Relaxed surfaces of Zn4Te3Se (P-43m)

Miller indices refer to the conventional cell with roughly a = 6.1 Å. A slab's termination, or an adsorbate's site, needn't be the most stable one. Unless it was free, the lattice is the bulk crystal's, which may come from another functional.

A (100) slab (3 Se, 9 Te and 12 Zn atoms), relaxed in r2SCAN+rVV10:
24
Lattice="5.9743 0 0 0 5.9743 0 0 0 32.1828" pbc="T T F"
Te 2.987 0 6.847
Zn 4.21 0.984 8.776
Zn 1.765 4.99 8.776
Te 2.987 2.987 10.023
Se 0 0 10.18
Zn 1.453 1.507 11.559
Zn 4.522 4.467 11.559
Te 2.987 0 13.079
Te 0 2.987 13.134
Zn 4.526 1.417 14.654
Zn 1.448 4.557 14.654
Se 0 0 16.091
Te 2.987 2.987 16.091
Zn 1.417 1.448 17.529
Zn 4.557 4.526 17.529
Te 2.987 0 19.049
Te 0 2.987 19.104
Zn 4.467 1.453 20.623
Zn 1.507 4.522 20.623
Se 0 0 22.002
Te 2.987 2.987 22.16
Zn 0.984 1.765 23.406
Zn 4.99 4.21 23.406
Te 0 2.987 25.336

A (110) slab (5 Se, 15 Te and 20 Zn atoms), relaxed in r2SCAN+rVV10 with the first 16 atoms held:
40
Lattice="5.9743 0 0 0 8.4489 0 0 0 33.3493" pbc="T T F"
Zn 1.437 0 13.387
Te 2.987 2.112 13.467
Zn 1.437 4.224 13.546
Te 2.987 6.337 13.467
Te 0 0 15.579
Zn 4.537 2.192 15.579
Se 0 4.224 15.579
Zn 4.537 6.257 15.579
Zn 1.437 4.224 17.612
Te 2.987 2.112 17.691
Te 2.987 6.337 17.691
Zn 1.437 0 17.77
Se 0 0 19.803
Zn 4.537 2.033 19.803
Te 0 4.224 19.803
Zn 4.537 6.416 19.803
Te 0.167 0 6.88
Se 0.122 4.224 7.103
Zn 4.966 2.175 7.616
Zn 4.966 6.274 7.616
Zn 1.452 4.224 9.146
Zn 1.368 0 9.213
Te 2.976 2.09 9.247
Te 2.976 6.359 9.247
Se 0.014 0 11.332
Zn 4.538 2.026 11.363
Te 0.01 4.224 11.356
Zn 4.538 6.423 11.363
Zn 1.434 0 21.816
Zn 1.481 4.224 21.943
Te 3.02 2.099 21.953
Te 3.02 6.35 21.953
Se 5.964 4.224 23.946
Te 0.001 0 24.015
Zn 4.512 2.2 24.158
Zn 4.512 6.249 24.158
Zn 1.797 4.224 25.527
Zn 2.015 0 25.616
Te 3.119 2.184 26.375
Te 3.119 6.265 26.375
